Relaxed structures: Fm-3m CaS(100) on I-42d SiO2(110)

8 cells of CaS(100) on 5 of SiO2(110), with [010] along [3-3-1]; the film is strained by +1.5% and −3.9% in the plane and +0.7% along its normal. The learned potential PET-MAD placed the film on the substrate, for up to three pairs of terminations. DFT then relaxed up to 6 Å on each side of the interface, with the rest of the substrate held and the rest of the film rigid, and the same atoms of each slab alone.

The interface (56 Ca, 110 O, 56 S and 55 Si atoms), relaxed in r2SCAN+rVV10:
277
Lattice="4.4754 10.0349 0 -10.3247 5.0174 0 0 0 51.2" pbc="T T F"
O 0.726 2.079 6.687
O -4.573 7.096 6.687
O 0.452 7.096 6.687
O -4.848 12.114 6.687
O 0.177 12.114 6.687
Si -3.119 2.477 7.542
Si -8.419 7.495 7.542
Si -3.394 7.495 7.542
Si 1.631 7.495 7.542
Si -3.669 12.512 7.542
O -7.555 3.944 7.821
O -2.53 3.944 7.821
O -7.83 8.961 7.821
O -2.805 8.961 7.821
O 2.22 8.961 7.821
O -2.291 1.488 8.509
O -7.591 6.505 8.509
O -2.566 6.505 8.509
O 2.459 6.505 8.509
O -2.841 11.522 8.509
Si -7.795 4.988 9.032
Si -2.771 4.988 9.032
Si -8.07 10.005 9.032
Si -3.045 10.005 9.032
Si 1.98 10.005 9.032
O -9.3 4.742 9.563
O -4.275 4.742 9.563
O 0.75 4.742 9.563
O -4.549 9.76 9.563
O 0.476 9.76 9.563
O -6.785 4.736 10.259
O -1.76 4.736 10.259
O -7.06 9.754 10.259
O -2.035 9.754 10.259
O 2.99 9.754 10.259
Si -10.313 5.017 10.785
Si -5.288 5.017 10.785
Si -0.263 5.017 10.785
Si -5.563 10.035 10.785
Si -0.538 10.035 10.785
O 0.188 1.528 11.273
O -5.112 6.546 11.273
O -0.087 6.546 11.273
O -5.386 11.563 11.273
O -0.362 11.563 11.273
O -4.975 4.034 12.024
O 0.05 4.034 12.024
O -5.25 9.051 12.024
O -0.225 9.051 12.024
O -5.524 14.069 12.024
Si -5.162 2.509 12.515
Si -0.137 2.509 12.515
Si -5.437 7.526 12.515
Si -0.412 7.526 12.515
Si -5.712 12.544 12.515
O -1.65 2.238 13.006
O -6.95 7.256 13.006
O -1.925 7.255 13.006
O 3.1 7.255 13.006
O -2.199 12.273 13.006
O -4.162 2.238 13.752
O 0.863 2.238 13.752
O -4.437 7.255 13.752
O 0.588 7.255 13.752
O -4.712 12.273 13.752
Si -2.65 2.509 14.243
Si -7.95 7.526 14.243
Si -2.925 7.526 14.243
Si 2.1 7.526 14.243
Si -3.199 12.544 14.243
O -7.487 4.034 14.733
O -2.462 4.034 14.733
O -7.762 9.051 14.733
O -2.737 9.051 14.733
O 2.288 9.051 14.733
O -2.325 1.525 15.479
O -7.625 6.543 15.479
O -2.6 6.543 15.479
O 2.425 6.542 15.479
O -2.874 11.56 15.479
Si -7.812 5.017 15.97
Si -2.787 5.017 15.97
Si 2.238 5.017 15.97
Si -3.062 10.035 15.97
Si 1.963 10.035 15.97
O -9.325 4.747 16.461
O -4.3 4.747 16.461
O 0.725 4.747 16.461
O -4.574 9.764 16.461
O 0.45 9.764 16.461
O -6.812 4.747 17.206
O -1.787 4.747 17.206
O -7.087 9.764 17.206
O -2.062 9.764 17.206
O 2.963 9.764 17.206
Si 0 0 17.697
Si -5.3 5.017 17.697
Si -0.275 5.017 17.697
Si -5.574 10.035 17.697
Si -0.55 10.035 17.697
O 0.188 1.525 18.188
O -5.112 6.543 18.188
O -0.087 6.542 18.188
O -5.387 11.56 18.188
O -0.362 11.56 18.188
O -4.975 4.034 18.934
O 0.05 4.034 18.934
O -5.25 9.051 18.934
O -0.225 9.051 18.934
O -5.524 14.069 18.934
Si -5.162 2.509 19.424
Si -0.137 2.509 19.424
Si -5.437 7.526 19.424
Si -0.412 7.526 19.424
Si -5.712 12.544 19.424
O -1.936 7.125 19.743
O -1.65 2.257 19.92
O 3.114 7.169 19.931
O -6.975 7.468 19.925
O -2.184 12.375 20.031
O 0.855 2.118 20.632
O -4.446 7.161 20.631
O -4.153 2.277 20.651
O 0.608 7.306 20.687
O -4.712 12.284 20.659
Si -2.91 7.504 20.955
Si -2.643 2.462 21.174
Si 2.156 7.434 21.212
Si -8.01 7.555 21.162
O -2.68 9.078 21.204
Si -3.236 12.519 21.257
O -2.397 3.958 21.756
O 2.573 8.897 21.764
O -8.224 8.995 21.856
O -7.653 3.931 21.979
O -2.496 6.605 22.224
O -2.429 1.36 22.308
O -7.432 6.533 22.261
O -2.964 11.402 22.398
O 2.448 6.417 22.451
Si -3.086 9.808 22.596
Si -2.73 5.122 22.805
O -4.601 9.306 22.891
Si 2.061 9.909 22.924
Si -7.842 5.163 22.998
Si -8.095 9.981 23.131
O 0.552 9.43 23.22
O -4.282 4.946 23.251
O -9.333 5.326 23.559
O -2.069 9.281 23.717
O -1.758 5.092 24.108
O 0.923 5.113 24.115
O -6.922 9.356 24.078
O -0.758 2.475 24.204
O -6.786 5.013 24.237
Si -5.371 8.834 24.249
O 3.056 9.95 24.23
Si -0.581 9.039 24.309
Si -0.184 1.03 24.435
Si -5.253 5.519 24.415
O -5.207 7.157 24.392
O -0.415 7.403 24.567
Si -0.42 5.797 24.744
O -4.616 9.382 25.512
O -0.371 9.823 25.648
Ca -1.934 2.98 26.007
S -4.576 4.684 26.248
S -9.682 6.395 26.453
Ca -3.853 7.433 26.589
S -0.723 5.427 26.811
Ca -1.146 11.461 27.074
Ca 1.767 4.225 27.2
Ca -7.206 5.37 27.296
S 2.731 6.749 27.29
Ca 0.259 8.325 27.287
S -3.729 12.937 27.314
Ca 3.91 9.142 27.411
Ca -4.97 10.509 27.388
S -6.316 7.903 27.541
S 1.643 10.841 27.506
S -2.384 9.216 27.718
S 1.595 4.234 30.083
S -1.205 11.812 30.149
S -7.211 5.468 30.156
S -3.498 6.717 30.217
Ca 2.771 6.745 30.173
Ca -6.06 7.974 30.233
S 0.246 8.029 30.181
S 3.954 9.265 30.192
Ca 1.36 10.606 30.202
Ca -3.786 12.973 30.164
Ca 0.494 1.759 30.305
S -1.995 3.075 30.273
Ca -4.554 4.246 30.326
Ca -0.947 5.551 30.256
Ca -2.374 9.256 30.316
S -4.998 10.514 30.261
S 0.556 1.745 33.069
Ca -2.026 3 33.069
S -4.607 4.254 33.069
Ca 1.674 4.254 33.069
Ca -7.188 5.508 33.069
S -0.907 5.508 33.069
Ca -3.488 6.763 33.069
S 2.793 6.763 33.069
S -6.069 8.017 33.069
Ca 0.212 8.017 33.069
S -2.369 9.272 33.069
Ca 3.912 9.272 33.069
Ca -4.95 10.526 33.069
S 1.331 10.526 33.069
Ca -1.25 11.78 33.069
S -3.831 13.035 33.069
Ca 0.556 1.745 35.93
S -2.026 3 35.93
Ca -4.607 4.254 35.93
S 1.674 4.254 35.93
S -7.188 5.508 35.93
Ca -0.907 5.508 35.93
S -3.488 6.763 35.93
Ca 2.793 6.763 35.93
Ca -6.069 8.017 35.93
S 0.212 8.017 35.93
Ca -2.369 9.272 35.93
S 3.912 9.272 35.93
S -4.95 10.526 35.93
Ca 1.331 10.526 35.93
S -1.25 11.78 35.93
Ca -3.831 13.035 35.93
S 0.556 1.745 38.792
Ca -2.026 3 38.792
S -4.607 4.254 38.792
Ca 1.674 4.254 38.792
Ca -7.188 5.508 38.792
S -0.907 5.508 38.792
Ca -3.488 6.763 38.792
S 2.793 6.763 38.792
S -6.069 8.017 38.792
Ca 0.212 8.017 38.792
S -2.369 9.272 38.792
Ca 3.912 9.272 38.792
Ca -4.95 10.526 38.792
S 1.331 10.526 38.792
Ca -1.25 11.78 38.792
S -3.831 13.035 38.792
S -2.022 3.002 41.628
S 1.678 4.256 41.628
S -7.185 5.51 41.628
S -3.485 6.765 41.628
S 0.215 8.019 41.628
S 3.915 9.273 41.628
S -4.947 10.528 41.628
S -1.247 11.782 41.628
Ca 0.563 1.745 41.658
Ca -4.6 4.253 41.658
Ca -0.9 5.508 41.658
Ca 2.8 6.762 41.658
Ca -6.062 8.016 41.658
Ca -2.362 9.271 41.658
Ca 1.338 10.525 41.658
Ca -3.824 13.034 41.658
Ca -2.02 2.997 44.433
Ca 1.68 4.252 44.433
Ca -7.182 5.506 44.433
Ca -3.482 6.76 44.433
Ca 0.218 8.015 44.433
Ca 3.918 9.269 44.433
Ca -4.944 10.523 44.433
Ca -1.244 11.778 44.433
S 0.561 1.744 44.519
S -4.601 4.253 44.519
S -0.901 5.507 44.519
S 2.799 6.761 44.519
S -6.064 8.016 44.519
S -2.364 9.27 44.519
S 1.336 10.524 44.519
S -3.826 13.033 44.519

The strained slab of Fm-3m CaS(100) alone (56 Ca and 56 S atoms), relaxed in r2SCAN+rVV10:
112
Lattice="4.4754 10.0349 0 -10.3247 5.0174 0 0 0 30.24" pbc="T T F"
S 0.555 1.76 6.533
S -4.607 4.269 6.533
S -0.907 5.524 6.533
S 2.793 6.778 6.533
S -6.069 8.032 6.533
S -2.369 9.286 6.533
S 1.331 10.541 6.533
S -3.832 13.049 6.533
Ca -2.025 3.014 6.628
Ca 1.675 4.269 6.628
Ca -7.188 5.523 6.628
Ca -3.488 6.777 6.628
Ca 0.212 8.032 6.628
Ca 3.912 9.286 6.628
Ca -4.95 10.54 6.628
Ca -1.25 11.795 6.628
Ca 0.554 1.761 9.395
S -2.027 3.016 9.418
Ca -4.608 4.27 9.395
S 1.673 4.27 9.418
S -7.19 5.524 9.418
Ca -0.908 5.524 9.395
S -3.49 6.779 9.418
Ca 2.792 6.778 9.395
Ca -6.071 8.033 9.395
S 0.21 8.033 9.418
Ca -2.371 9.287 9.395
S 3.91 9.287 9.418
S -4.952 10.542 9.418
Ca 1.329 10.541 9.395
S -1.252 11.796 9.418
Ca -3.833 13.05 9.395
S 0.552 1.763 12.257
Ca -2.029 3.017 12.257
S -4.61 4.271 12.257
Ca 1.671 4.271 12.257
Ca -7.191 5.526 12.257
S -0.91 5.526 12.257
Ca -3.491 6.78 12.257
S 2.79 6.78 12.257
S -6.072 8.034 12.257
Ca 0.209 8.034 12.257
S -2.372 9.289 12.257
Ca 3.909 9.289 12.257
Ca -4.954 10.543 12.257
S 1.328 10.543 12.257
Ca -1.254 11.797 12.257
S -3.835 13.052 12.257
Ca 0.552 1.763 15.118
S -2.029 3.017 15.118
Ca -4.61 4.271 15.118
S 1.671 4.271 15.118
S -7.191 5.526 15.118
Ca -0.91 5.526 15.118
S -3.491 6.78 15.118
Ca 2.79 6.78 15.118
Ca -6.072 8.034 15.118
S 0.209 8.034 15.118
Ca -2.372 9.289 15.118
S 3.909 9.289 15.118
S -4.954 10.543 15.118
Ca 1.328 10.543 15.118
S -1.254 11.797 15.118
Ca -3.835 13.052 15.118
S 0.552 1.763 17.98
Ca -2.029 3.017 17.98
S -4.61 4.271 17.98
Ca 1.671 4.271 17.98
Ca -7.191 5.526 17.98
S -0.91 5.526 17.98
Ca -3.491 6.78 17.98
S 2.79 6.78 17.98
S -6.072 8.034 17.98
Ca 0.209 8.034 17.98
S -2.372 9.289 17.98
Ca 3.909 9.289 17.98
Ca -4.954 10.543 17.98
S 1.328 10.543 17.98
Ca -1.254 11.797 17.98
S -3.835 13.052 17.98
Ca 0.559 1.762 20.846
S -2.026 3.019 20.816
Ca -4.603 4.271 20.846
S 1.674 4.273 20.816
S -7.188 5.527 20.816
Ca -0.903 5.525 20.846
S -3.488 6.782 20.816
Ca 2.797 6.779 20.846
Ca -6.065 8.034 20.846
S 0.212 8.036 20.816
Ca -2.365 9.288 20.846
S 3.912 9.29 20.816
S -4.95 10.545 20.816
Ca 1.335 10.542 20.846
S -1.25 11.799 20.816
Ca -3.828 13.051 20.846
Ca -2.023 3.014 23.621
Ca 1.677 4.269 23.621
Ca -7.185 5.523 23.621
Ca -3.485 6.777 23.621
Ca 0.215 8.032 23.621
Ca 3.915 9.286 23.621
Ca -4.948 10.54 23.621
Ca -1.248 11.795 23.621
S 0.558 1.761 23.707
S -4.605 4.27 23.707
S -0.905 5.524 23.707
S 2.796 6.778 23.707
S -6.067 8.033 23.707
S -2.367 9.287 23.707
S 1.333 10.541 23.707
S -3.829 13.05 23.707
